Relaxed structures from a DFT study of these cases:
- a Si dangling bond (backed by two Si and one O) with added OH near the interface of HfO2/SiO2 on Si(001)
- a Si dangling bond (backed by two Si and one O) near the interface of HfO2/SiO2 on Si(001)

They can include metastable forms and reference structures, such as a clean host or a free molecule. Learned potentials proposed many of the starting structures, and made any amorphous part.

A periodic cell (H4Hf33O131Si122), relaxed in r2SCAN:
290
Lattice="10.8885 0 0 0 10.8885 0 1.0762 -0.3654 37.9438" pbc="T T T"
O 2.857 2.732 0.126
O 8.319 8.115 0.18
Si 9.464 9.27 0.247
Si 4.037 3.856 0.272
Si 1.595 1.735 0.403
Si 2.006 7.048 0.36
Si 4.105 9.388 0.4
Si 7.203 6.973 0.48
Si 7.514 1.799 0.552
Si 9.185 3.58 0.588
Si 0.244 8.148 1.526
Si 2.828 0.052 1.596
Si 5.677 2.781 1.637
Si 8.487 0.021 1.699
Si 3.032 5.464 1.705
Si 5.635 8.196 1.726
Si 0.104 2.766 1.839
Si 8.31 5.386 1.78
Si 4.273 1.378 2.959
Si 9.786 6.796 2.98
Si 1.531 9.531 2.983
Si 7.036 9.574 3.03
Si 6.929 4.104 3.143
Si 1.563 4.159 3.055
Si 4.345 6.805 3.114
Si 9.786 1.296 3.179
Si 5.63 0.027 4.367
Si 2.93 2.738 4.361
Si 8.351 2.707 4.426
Si 0.215 5.491 4.423
Si 2.913 8.19 4.372
Si 8.405 8.167 4.353
Si 5.647 5.467 4.52
Si 0.258 10.837 4.479
Si 4.286 9.543 5.749
Si 1.608 1.372 5.775
Si 6.981 1.363 5.767
Si 4.251 4.081 5.788
Si 9.735 4.093 5.761
Si 1.567 6.845 5.767
Si 7.059 6.837 5.791
Si 9.735 9.498 5.782
Si 2.952 0.017 7.148
Si 8.359 -0.004 7.1
Si 0.214 2.73 7.118
Si 5.636 2.728 7.125
Si 2.907 5.47 7.12
Si 0.204 8.157 7.15
Si 5.661 8.191 7.125
Si 8.394 5.45 7.151
Si 4.315 1.378 8.515
Si 9.715 1.362 8.46
Si 1.562 4.113 8.483
Si 6.998 4.082 8.484
Si 4.289 6.809 8.477
Si 9.743 6.808 8.529
Si 1.57 9.525 8.486
Si 7.025 9.547 8.495
Si 11.054 -0.021 9.81
Si 8.345 2.704 9.839
Si 2.956 2.782 9.83
Si 5.642 5.445 9.843
Si 2.949 8.178 9.85
Si 5.691 0.023 9.865
Si 11.097 5.442 9.877
Si 8.365 8.18 9.87
Si 1.562 1.37 11.06
Si 9.682 4.079 11.184
Si 1.583 6.819 11.214
Si 6.975 6.816 11.205
Si 4.35 9.533 11.199
Si 7.026 1.358 11.284
Si 4.319 4.106 11.266
Si 9.705 9.547 11.256
Si 2.959 0.079 12.407
Si 11.059 2.642 12.416
Si 8.32 5.455 12.549
Si 2.965 5.509 12.602
Si 5.677 8.177 12.633
Si 11.104 8.181 12.565
Si 8.33 -0.035 12.7
Si 5.677 2.728 12.658
Si 1.531 4.019 13.691
Si 1.662 9.598 13.758
Si 4.277 1.31 13.933
Si 9.792 1.33 13.933
Si 9.698 6.827 13.885
Si 7.018 4.121 14.029
Si 4.246 6.915 14.054
Si 7.002 9.481 14.158
Si 10.939 5.222 14.996
Si 2.619 2.512 15.069
Si 0.557 0.179 15.177
Si 8.756 2.996 15.189
Si 3.272 8.767 15.237
Si 5.089 10.395 15.241
Si 5.849 5.763 15.311
Si 8.241 7.841 15.461
O 1.57 1.385 15.627
O 9.873 4.13 15.663
O 7.056 6.764 15.774
O 0.929 6.141 16.036
O 3.04 3.345 16.407
O 8.215 2.212 16.52
H 5.366 -0.055 16.64
O 11.196 10.242 16.578
O 5.111 5.398 16.722
H 1.471 5.702 16.698
O 2.516 8.682 16.721
O 8.923 8.084 16.945
Si 1.281 9.359 17.553
O 6.513 3.571 17.902
Si 7.888 2.722 18.019
Si 2.606 3.377 17.965
O 1.101 4.042 18.078
Si 5.334 4.651 18.128
O 9.996 5.908 18.059
Si 9.786 7.508 18.204
O 11.226 8.245 18.251
O 9.263 3.449 18.526
O 2.664 1.894 18.566
O 3.851 4.192 18.641
Si 10.512 4.5 18.681
O 1.943 10.263 18.724
O 7.457 1.504 18.965
O 5.945 5.588 19.299
Si 2.057 0.767 19.539
O 8.992 7.777 19.629
O 11.451 1.308 19.905
O 6.665 10.086 19.989
Si 7.532 0.559 20.261
O 10.761 4.723 20.25
O 9.128 0.271 20.453
Si 6.391 5.201 20.812
O 2.931 0.601 20.882
Si 10.388 1.051 21.069
O 7.836 4.54 21.074
Si 9.192 8.01 21.224
Hf 5.998 8.814 21.318
O 5.287 4.169 21.443
O 6.387 6.674 21.514
O 7.072 1.23 21.648
O 10.365 8.966 21.595
O 3.255 5.77 21.666
Hf 9.717 4.478 21.843
O 10.025 2.43 21.918
O 4.147 8.244 21.884
O 9.316 6.594 22.071
O 7.856 8.589 22.062
O 2.851 3.157 22.174
Si 3.891 4.378 22.198
O 1.549 7.707 22.155
O 11.047 0.294 22.344
Si 3.013 7.197 22.374
O 5.391 10.292 22.58
Hf 3.147 1.048 22.796
Hf 0.692 9.245 23.13
O 11.293 4.832 23.155
Hf 7.585 6.655 23.337
O 2.584 9.968 23.292
Hf 6.577 0.865 23.538
O 4.902 1.973 23.588
O 1.589 1.828 23.742
O 6.473 5.025 23.821
O 3.841 4.615 23.855
Hf 10.434 1.551 23.968
O 8.407 1.994 24.013
O 8.861 4.879 23.953
O 3.347 7.22 24.049
O 5.881 7.632 24.042
Hf 4.437 9.208 24.129
Hf 1.846 3.842 24.179
Hf 10.431 6.044 24.743
O 11.463 7.838 24.665
O 10.634 10.61 24.738
O 8.733 7.466 24.792
O 6.219 10.161 24.893
Hf 7.502 3.62 25.015
Hf 5.041 5.938 24.986
O 3.715 0.351 25.059
O 10.997 3.088 25.263
O 6.579 1.684 25.55
O 1.381 5.492 25.476
Hf 4.541 2.212 25.726
O 2.716 3.023 25.904
O 5.588 4.025 25.93
Hf 2.158 7.329 26.013
O 3.716 8.786 26.032
O 6.7 6.284 26.325
O 3.762 6.036 26.51
O 8.601 9.78 26.525
O 9.787 6.003 26.615
Hf 6.817 -0.234 26.759
O 1.453 0.786 26.849
Hf 8.297 7.598 26.788
Hf 10.52 10.429 26.792
O 7.995 3.768 26.907
O 1.28 9.13 26.87
Hf 3.018 10.486 26.906
O 9.921 1.462 27.032
Hf 0.937 2.725 27.16
O 4.689 0.899 27.354
O 6.492 8.826 27.558
Hf 6.508 4.926 27.893
O 9.971 7.955 28.022
O 1.947 6.915 28.073
O 7.264 1.142 28.193
O 10.387 3.922 28.205
O 2.238 3.801 28.321
Hf 8.874 2.503 28.378
O 4.903 3.676 28.451
Hf 3.377 5.48 28.494
O 8.02 6.183 28.551
Hf 9.951 5.862 28.754
O 5.222 6.397 28.849
O 2.769 9.732 28.867
O 10.617 10.343 28.874
Hf 0.833 8.521 28.978
Hf 5.595 1.888 29.204
O 0.921 1.876 29.346
O 7.296 3.479 29.403
Hf 5.761 8.338 29.388
O 5.407 10.495 29.661
O 3.724 1.517 29.896
O 11.068 6.944 30.113
Hf 2.352 2.979 30.201
O 9.275 1.89 30.273
O 2.904 5.12 30.38
O 7.376 8.212 30.367
Hf 3.603 10.373 30.521
Hf 10.896 0.499 30.585
O 9.533 4.675 30.739
O 4.399 8.48 30.888
O 0.917 9.37 30.885
O 5.846 2.51 31.236
Hf 7.924 3.253 31.394
O 1.939 0.866 31.603
O 1.05 3.697 31.652
Si 7.706 8.411 31.936
Si 10.571 4.513 31.957
O 3.497 3.387 32.07
O 7.066 4.936 32.07
Hf 11.159 7.876 32.137
O 9.167 7.849 32.197
O 9.876 0.099 32.274
O 2.389 7.22 32.255
O 7.456 9.959 32.307
Si 4.826 2.604 32.51
Hf 2.509 5.192 32.458
O 7.802 1.713 32.624
O 11.23 5.823 32.622
O 3.202 9.844 32.697
O 6.495 7.597 32.754
Si 8.402 0.253 32.918
O 4.253 1.12 32.879
O 4.718 5.95 32.94
Si 2.739 0.481 32.991
Hf 4.049 7.96 32.956
O 9.751 3.6 33.059
Si 6.368 5.944 33.088
O 5.436 3.319 33.843
O 11.189 8.727 33.926
O 1.915 0.783 34.31
O 2.43 5.204 34.419
O 8.255 0.07 34.541
O 7.178 5.839 34.501
Si 9.973 3.444 34.721
O 3.407 7.623 34.813
O 11.498 2.888 35.06
O 8.777 2.516 35.249
O 9.248 7.471 35.233
O 3.478 2.543 35.321
O 9.63 4.919 35.275
Si 1.946 1.962 35.436
Si 5.105 2.8 35.371
Si 2.433 6.458 35.437
Si 10.745 8.143 35.356
O 6.189 1.571 35.517
Si 8.476 6.064 35.465
Si 7.803 1.246 35.553
O 11.813 6.986 35.724
O 5.433 3.809 36.611
O 10.798 9.228 36.595
O 1.854 1.273 36.9
O 2.86 5.888 36.9
O 7.855 5.997 36.965
O 8.152 0.783 37.051
H 5.83 9.594 37.133
H 10.747 3.637 37.203
O 4.099 7.886 37.867

A periodic cell (H4Hf33O131Si122), relaxed in r2SCAN:
290
Lattice="10.8885 0 0 0 10.8885 0 1.0762 -0.3654 37.9438" pbc="T T T"
O 2.859 2.729 0.128
O 8.322 8.112 0.182
Si 4.038 3.855 0.274
Si 9.465 9.269 0.25
Si 1.595 1.734 0.406
Si 2.007 7.048 0.363
Si 4.107 9.387 0.403
Si 7.204 6.972 0.483
Si 7.515 1.799 0.555
Si 9.186 3.579 0.591
Si 0.246 8.148 1.529
Si 2.83 0.051 1.599
Si 5.679 2.781 1.64
Si 8.489 0.02 1.701
Si 3.033 5.463 1.707
Si 5.637 8.196 1.73
Si 0.106 2.766 1.841
Si 8.312 5.385 1.783
Si 4.275 1.377 2.963
Si 9.789 6.794 2.985
Si 1.534 9.53 2.987
Si 7.038 9.573 3.034
Si 6.932 4.103 3.147
Si 1.566 4.158 3.058
Si 4.347 6.804 3.116
Si 9.789 1.295 3.182
Si 5.633 0.027 4.372
Si 2.933 2.738 4.364
Si 8.354 2.706 4.43
Si 0.219 5.489 4.428
Si 2.917 8.189 4.375
Si 8.408 8.166 4.357
Si 5.65 5.467 4.523
Si 0.261 10.836 4.482
Si 1.612 1.371 5.778
Si 6.985 1.362 5.771
Si 4.255 4.08 5.792
Si 9.74 4.091 5.765
Si 1.573 6.843 5.772
Si 7.062 6.836 5.795
Si 4.29 9.542 5.753
Si 9.738 9.497 5.785
Si 8.364 -0.004 7.106
Si 0.22 2.727 7.124
Si 5.641 2.728 7.129
Si 2.914 5.47 7.126
Si 5.666 8.19 7.13
Si 2.956 0.016 7.151
Si 8.399 5.45 7.153
Si 0.209 8.156 7.153
Si 4.32 1.377 8.517
Si 9.721 1.36 8.468
Si 1.568 4.113 8.488
Si 7.006 4.081 8.487
Si 4.298 6.807 8.486
Si 9.748 6.807 8.531
Si 1.574 9.524 8.489
Si 7.031 9.546 8.5
Si 11.06 -0.028 9.818
Si 8.35 2.706 9.846
Si 2.964 2.782 9.834
Si 5.696 0.023 9.868
Si 5.657 5.444 9.851
Si 11.102 5.442 9.88
Si 2.953 8.178 9.853
Si 8.371 8.177 9.876
Si 1.569 1.368 11.06
Si 9.686 4.082 11.192
Si 1.587 6.817 11.218
Si 6.992 6.814 11.22
Si 4.355 9.532 11.199
Si 7.031 1.358 11.286
Si 4.333 4.104 11.268
Si 9.712 9.537 11.266
Si 2.967 0.082 12.406
Si 11.064 2.64 12.414
Si 2.975 5.508 12.596
Si 8.341 5.46 12.576
Si 5.678 8.173 12.635
Si 11.107 8.169 12.582
Si 8.333 -0.037 12.699
Si 5.689 2.729 12.665
Si 1.544 4.016 13.676
Si 1.666 9.601 13.752
Si 4.282 1.312 13.935
Si 9.788 1.333 13.929
Si 9.724 6.817 13.941
Si 7.027 4.125 14.043
Si 4.246 6.912 14.054
Si 6.999 9.483 14.155
Si 10.991 5.195 15.032
Si 2.623 2.514 15.071
Si 0.554 0.184 15.165
Si 8.767 2.997 15.201
Si 3.277 8.769 15.228
Si 5.091 10.397 15.243
Si 5.843 5.763 15.318
Si 8.227 7.848 15.466
O 1.569 1.384 15.614
O 9.904 4.108 15.68
O 7.048 6.768 15.779
O 1.197 5.882 16.044
O 3.046 3.32 16.416
O 8.211 2.216 16.527
H 5.368 -0.059 16.644
O 11.186 10.256 16.573
O 5.101 5.406 16.726
O 2.498 8.683 16.706
H 0.925 6.442 16.776
O 8.889 8.102 16.963
Si 1.277 9.378 17.541
O 6.462 3.548 17.89
Si 7.853 2.729 18.018
Si 2.58 3.376 17.963
O 10.047 5.922 17.981
O 1.053 3.947 18.13
Si 5.299 4.647 18.127
Si 9.765 7.511 18.201
O 11.229 8.215 18.185
O 9.203 3.496 18.531
O 2.682 1.886 18.568
O 3.815 4.208 18.645
Si 10.494 4.499 18.667
O 1.924 10.259 18.73
O 7.443 1.508 18.97
O 5.938 5.572 19.297
Si 2.057 0.772 19.539
O 9.003 7.75 19.635
O 11.45 1.31 19.904
O 6.661 10.082 19.988
O 10.704 4.789 20.233
Si 7.527 0.557 20.26
O 9.124 0.272 20.442
Si 6.373 5.199 20.814
O 2.923 0.594 20.886
Si 10.382 1.053 21.063
O 7.817 4.546 21.096
Si 9.19 8.006 21.233
Hf 5.987 8.815 21.319
O 5.271 4.168 21.446
O 6.371 6.676 21.51
O 10.361 8.97 21.584
O 7.071 1.222 21.651
O 3.241 5.771 21.668
Hf 9.705 4.481 21.841
O 10.02 2.436 21.907
O 4.135 8.246 21.884
O 9.314 6.598 22.089
O 7.849 8.586 22.057
O 2.837 3.156 22.177
Si 3.875 4.379 22.2
O 1.537 7.709 22.156
O 11.031 0.296 22.344
Si 3.002 7.199 22.375
O 5.381 10.293 22.581
Hf 3.138 1.049 22.798
Hf 0.682 9.248 23.129
O 11.282 4.83 23.153
Hf 7.571 6.651 23.336
O 2.572 9.968 23.295
Hf 6.568 0.864 23.54
O 4.894 1.974 23.588
O 1.578 1.826 23.742
O 6.459 5.023 23.823
O 3.827 4.616 23.857
Hf 10.423 1.553 23.966
O 8.397 1.997 24.01
O 8.849 4.879 23.955
O 3.336 7.222 24.05
O 5.869 7.631 24.041
Hf 4.427 9.209 24.131
Hf 1.834 3.841 24.181
Hf 10.419 6.047 24.739
O 11.451 7.842 24.664
O 10.623 10.613 24.738
O 8.717 7.466 24.791
O 6.21 10.161 24.895
Hf 7.491 3.621 25.016
Hf 5.029 5.938 24.988
O 3.706 0.35 25.059
O 10.987 3.087 25.264
O 1.368 5.494 25.473
O 6.57 1.685 25.55
Hf 4.532 2.212 25.726
O 2.706 3.022 25.904
O 5.576 4.025 25.932
Hf 2.146 7.33 26.013
O 3.706 8.785 26.033
O 6.688 6.284 26.326
O 3.749 6.036 26.511
O 8.591 9.781 26.526
O 9.777 6.006 26.612
Hf 6.807 -0.234 26.76
O 1.444 0.786 26.85
Hf 8.286 7.598 26.788
Hf 10.51 10.43 26.793
O 7.985 3.769 26.908
O 1.27 9.131 26.871
Hf 3.009 10.485 26.908
O 9.912 1.463 27.034
Hf 0.928 2.725 27.162
O 4.681 0.899 27.354
O 6.483 8.827 27.559
Hf 6.498 4.926 27.895
O 9.962 7.956 28.022
O 1.935 6.915 28.073
O 7.255 1.143 28.194
O 10.378 3.924 28.204
O 2.229 3.802 28.322
Hf 8.865 2.505 28.38
O 4.894 3.677 28.454
Hf 3.368 5.482 28.495
O 8.011 6.183 28.551
Hf 9.943 5.864 28.753
O 5.213 6.398 28.849
O 2.761 9.731 28.868
O 10.609 10.344 28.875
Hf 0.823 8.522 28.979
Hf 5.587 1.888 29.207
O 0.914 1.877 29.347
O 7.288 3.48 29.405
Hf 5.754 8.338 29.39
O 5.398 10.495 29.662
O 3.716 1.517 29.897
O 11.058 6.945 30.113
Hf 2.345 2.979 30.202
O 9.268 1.89 30.273
O 2.895 5.121 30.382
O 7.369 8.212 30.369
Hf 3.594 10.373 30.522
Hf 10.888 0.5 30.586
O 9.526 4.675 30.74
O 4.392 8.48 30.889
O 0.91 9.371 30.886
O 5.84 2.51 31.238
Hf 7.917 3.253 31.396
O 1.932 0.867 31.604
O 1.043 3.697 31.654
Si 7.699 8.412 31.938
Si 10.565 4.513 31.959
O 3.491 3.388 32.071
O 7.06 4.936 32.073
Hf 11.153 7.876 32.139
O 9.161 7.851 32.199
O 9.869 0.1 32.275
O 2.383 7.22 32.257
O 7.45 9.96 32.309
Si 4.82 2.604 32.512
Hf 2.503 5.193 32.461
O 7.797 1.714 32.626
O 11.224 5.823 32.622
O 3.195 9.844 32.697
O 6.49 7.598 32.756
Si 8.396 0.254 32.92
O 4.247 1.121 32.88
O 4.712 5.951 32.943
Si 2.732 0.482 32.992
Hf 4.043 7.96 32.958
O 9.746 3.6 33.062
Si 6.362 5.945 33.092
O 5.431 3.318 33.845
O 11.184 8.726 33.928
O 1.911 0.783 34.313
O 2.425 5.205 34.421
O 8.25 0.071 34.543
O 7.173 5.841 34.504
Si 9.969 3.444 34.724
O 3.401 7.624 34.815
O 11.495 2.889 35.063
O 9.244 7.472 35.236
O 3.474 2.544 35.323
O 8.773 2.517 35.252
O 9.626 4.919 35.276
Si 1.943 1.962 35.439
Si 5.102 2.8 35.373
Si 2.428 6.459 35.44
Si 10.741 8.143 35.358
O 6.186 1.571 35.519
Si 8.472 6.065 35.468
Si 7.799 1.246 35.556
O 11.809 6.985 35.727
O 5.432 3.809 36.612
O 10.796 9.229 36.597
O 1.853 1.273 36.903
O 2.858 5.89 36.902
O 7.853 5.997 36.969
O 8.149 0.784 37.054
H 5.833 9.592 37.136
H 10.748 3.638 37.205
O 4.102 7.885 37.87

A periodic cell (H4Hf33O131Si122), relaxed in HSE06:
290
Lattice="10.8885 0 0 0 10.8885 0 1.0762 -0.3654 37.9438" pbc="T T T"
O 2.864 2.716 0.158
O 8.327 8.106 0.213
Si 4.039 3.842 0.291
Si 9.469 9.259 0.266
Si 1.603 1.721 0.423
Si 2.012 7.048 0.373
Si 4.11 9.385 0.426
Si 7.207 6.969 0.5
Si 7.514 1.792 0.578
Si 9.182 3.567 0.621
Si 0.25 8.141 1.543
Si 2.834 0.046 1.621
Si 8.49 0.01 1.713
Si 5.679 2.774 1.66
Si 3.034 5.456 1.713
Si 5.639 8.189 1.745
Si 8.312 5.38 1.8
Si 0.109 2.754 1.854
Si 4.277 1.372 2.978
Si 9.792 6.788 2.993
Si 1.535 9.524 2.998
Si 7.041 9.566 3.044
Si 1.568 4.152 3.063
Si 4.348 6.794 3.123
Si 9.79 1.285 3.19
Si 6.931 4.098 3.159
Si 5.636 0.02 4.378
Si 2.934 2.734 4.37
Si 8.357 2.699 4.431
Si 0.221 5.482 4.431
Si 2.919 8.181 4.378
Si 8.411 8.159 4.362
Si 5.649 5.461 4.531
Si 0.262 10.829 4.49
Si 1.613 1.366 5.779
Si 6.988 1.357 5.771
Si 4.255 4.074 5.795
Si 9.742 4.085 5.763
Si 1.574 6.837 5.771
Si 7.065 6.831 5.796
Si 4.292 9.535 5.753
Si 9.74 9.49 5.788
Si 2.959 0.011 7.146
Si 8.367 -0.009 7.101
Si 0.221 2.723 7.12
Si 5.643 2.722 7.125
Si 8.402 5.443 7.149
Si 2.915 5.466 7.123
Si 0.211 8.149 7.149
Si 5.668 8.185 7.126
Si 4.321 1.372 8.51
Si 9.722 1.355 8.46
Si 1.569 4.108 8.479
Si 7.008 4.075 8.478
Si 4.299 6.803 8.478
Si 9.75 6.802 8.524
Si 1.577 9.518 8.48
Si 7.032 9.542 8.492
Si 11.062 -0.033 9.803
Si 8.352 2.701 9.834
Si 2.965 2.779 9.821
Si 5.658 5.439 9.836
Si 2.956 8.175 9.842
Si 5.698 0.018 9.857
Si 11.105 5.437 9.869
Si 8.374 8.174 9.862
Si 1.571 1.363 11.042
Si 9.689 4.078 11.175
Si 1.59 6.815 11.201
Si 6.992 6.811 11.2
Si 4.359 9.527 11.186
Si 9.714 9.535 11.248
Si 7.033 1.354 11.271
Si 4.334 4.102 11.251
Si 2.971 0.08 12.385
Si 11.066 2.633 12.391
Si 8.342 5.459 12.55
Si 5.689 2.727 12.644
Si 2.981 5.508 12.576
Si 5.683 8.168 12.616
Si 11.108 8.167 12.559
Si 8.335 -0.041 12.679
Si 1.548 4.013 13.646
Si 1.669 9.599 13.726
Si 4.284 1.31 13.911
Si 9.789 1.33 13.906
Si 9.722 6.817 13.91
Si 7.029 4.125 14.012
Si 4.252 6.91 14.036
Si 7.005 9.475 14.13
Si 2.625 2.513 15.045
Si 10.986 5.189 14.988
Si 0.559 0.183 15.133
Si 8.764 2.997 15.17
Si 3.283 8.772 15.198
Si 5.097 10.393 15.207
Si 5.853 5.761 15.296
Si 8.233 7.845 15.446
O 1.568 1.385 15.571
O 9.898 4.11 15.634
O 7.055 6.767 15.749
O 1.182 5.876 16.005
O 3.036 3.312 16.394
O 8.207 2.227 16.5
O 11.201 10.262 16.544
H 5.376 -0.069 16.608
O 5.128 5.393 16.706
O 2.513 8.697 16.678
H 0.9 6.399 16.756
O 8.898 8.094 16.942
Si 1.291 9.388 17.512
Si 2.578 3.381 17.94
O 6.463 3.533 17.891
Si 7.862 2.73 17.996
O 10.072 5.937 17.977
O 1.058 3.962 18.117
Si 5.308 4.639 18.111
Si 9.781 7.524 18.183
O 11.239 8.233 18.158
O 9.205 3.514 18.493
O 2.668 1.897 18.556
O 3.819 4.207 18.613
Si 10.498 4.506 18.653
O 1.936 10.268 18.702
O 7.479 1.505 18.951
O 5.938 5.56 19.286
Si 2.053 0.775 19.52
O 9.03 7.767 19.621
O 11.443 1.291 19.892
O 6.661 10.091 19.971
Si 7.529 0.561 20.246
O 10.692 4.772 20.221
O 9.121 0.269 20.454
Si 6.366 5.199 20.807
O 2.919 0.608 20.866
Si 10.383 1.048 21.059
O 7.805 4.55 21.102
Si 9.193 8.004 21.223
Hf 5.986 8.815 21.295
O 5.26 4.18 21.443
O 6.359 6.677 21.497
O 7.06 1.228 21.631
O 10.351 8.964 21.615
O 3.235 5.784 21.675
Hf 9.698 4.481 21.834
O 10.025 2.432 21.899
O 4.142 8.252 21.883
O 7.842 8.572 22.03
O 9.306 6.593 22.069
O 2.835 3.174 22.179
Si 3.87 4.394 22.202
O 1.548 7.729 22.156
O 11.037 0.298 22.339
Si 3.007 7.214 22.377
O 5.408 10.277 22.577
Hf 3.123 1.061 22.777
Hf 0.69 9.258 23.134
O 11.265 4.825 23.155
Hf 7.565 6.653 23.322
O 2.586 9.983 23.285
Hf 6.569 0.87 23.522
O 4.879 1.956 23.574
O 1.574 1.842 23.727
O 6.458 5.03 23.83
O 3.827 4.625 23.855
O 8.843 4.886 23.947
Hf 10.426 1.565 23.955
O 8.395 2.006 24.003
O 3.34 7.236 24.048
O 5.87 7.628 24.046
Hf 4.435 9.217 24.128
Hf 1.831 3.852 24.183
Hf 10.413 6.055 24.731
O 11.451 7.851 24.664
O 10.63 10.633 24.738
O 8.713 7.457 24.782
O 6.212 10.177 24.893
Hf 7.487 3.628 25.019
Hf 5.032 5.94 24.995
O 3.703 0.351 25.071
O 10.993 3.084 25.265
O 6.564 1.698 25.526
O 1.363 5.506 25.459
Hf 4.526 2.208 25.709
O 2.703 3.026 25.897
O 5.573 4.028 25.936
Hf 2.147 7.336 26.013
O 3.7 8.794 26.028
O 6.686 6.288 26.334
O 3.744 6.045 26.512
O 8.601 9.784 26.522
O 9.775 6.015 26.607
Hf 6.819 -0.226 26.754
Hf 8.292 7.598 26.784
Hf 10.52 10.445 26.793
O 1.45 0.79 26.861
O 7.975 3.772 26.914
O 1.274 9.139 26.876
Hf 3.013 10.488 26.916
O 9.922 1.473 27.048
Hf 0.929 2.728 27.166
O 4.684 0.917 27.35
O 6.497 8.844 27.565
Hf 6.502 4.936 27.902
O 9.967 7.95 28.022
O 1.934 6.918 28.069
O 7.252 1.157 28.183
O 10.377 3.931 28.205
O 2.233 3.802 28.324
Hf 8.864 2.514 28.384
O 4.901 3.698 28.475
Hf 3.37 5.486 28.497
O 8.017 6.191 28.549
Hf 9.949 5.875 28.748
O 5.209 6.416 28.849
O 2.767 9.733 28.877
O 10.615 10.343 28.872
Hf 0.825 8.526 28.978
Hf 5.587 1.896 29.206
O 0.915 1.884 29.363
O 7.291 3.481 29.414
Hf 5.762 8.353 29.395
O 5.397 10.504 29.654
O 3.722 1.524 29.902
O 11.058 6.951 30.112
Hf 2.35 2.988 30.207
O 9.26 1.883 30.27
O 2.888 5.12 30.38
O 7.371 8.232 30.381
Hf 3.601 10.383 30.529
Hf 10.886 0.499 30.585
O 9.539 4.656 30.767
O 4.411 8.501 30.901
O 0.899 9.371 30.885
O 5.851 2.502 31.248
Hf 7.923 3.253 31.404
O 1.937 0.859 31.609
O 1.062 3.698 31.67
Si 7.712 8.421 31.946
Si 10.582 4.505 31.979
O 3.511 3.401 32.064
O 7.071 4.931 32.097
Hf 11.16 7.875 32.143
O 9.172 7.859 32.196
O 9.878 0.108 32.279
O 2.401 7.225 32.261
O 7.466 9.964 32.33
Si 4.825 2.605 32.517
Hf 2.517 5.2 32.464
O 7.818 1.719 32.637
O 11.243 5.824 32.617
O 3.205 9.851 32.702
O 6.511 7.6 32.765
Si 8.412 0.26 32.932
O 4.242 1.127 32.879
Si 2.734 0.483 32.998
O 4.734 5.966 32.955
Hf 4.058 7.967 32.966
O 9.782 3.6 33.095
Si 6.382 5.952 33.105
O 5.426 3.307 33.857
O 11.182 8.716 33.938
O 1.916 0.788 34.318
O 2.442 5.222 34.423
O 7.189 5.85 34.518
O 8.268 0.077 34.554
Si 9.991 3.441 34.753
O 3.419 7.635 34.821
O 11.513 2.885 35.102
O 3.487 2.525 35.344
O 8.799 2.508 35.271
O 9.63 4.91 35.306
O 9.262 7.46 35.257
Si 5.111 2.786 35.385
Si 2.449 6.471 35.444
Si 10.754 8.138 35.371
O 6.205 1.57 35.523
Si 1.956 1.949 35.459
Si 8.483 6.061 35.489
Si 7.817 1.246 35.57
O 11.832 6.993 35.734
O 5.436 3.786 36.631
O 10.802 9.216 36.615
O 1.873 1.25 36.917
O 2.874 5.903 36.906
O 7.859 6.001 36.984
O 8.152 0.791 37.071
H 10.733 3.62 37.231
H 5.834 9.592 37.159
O 4.102 7.89 37.898
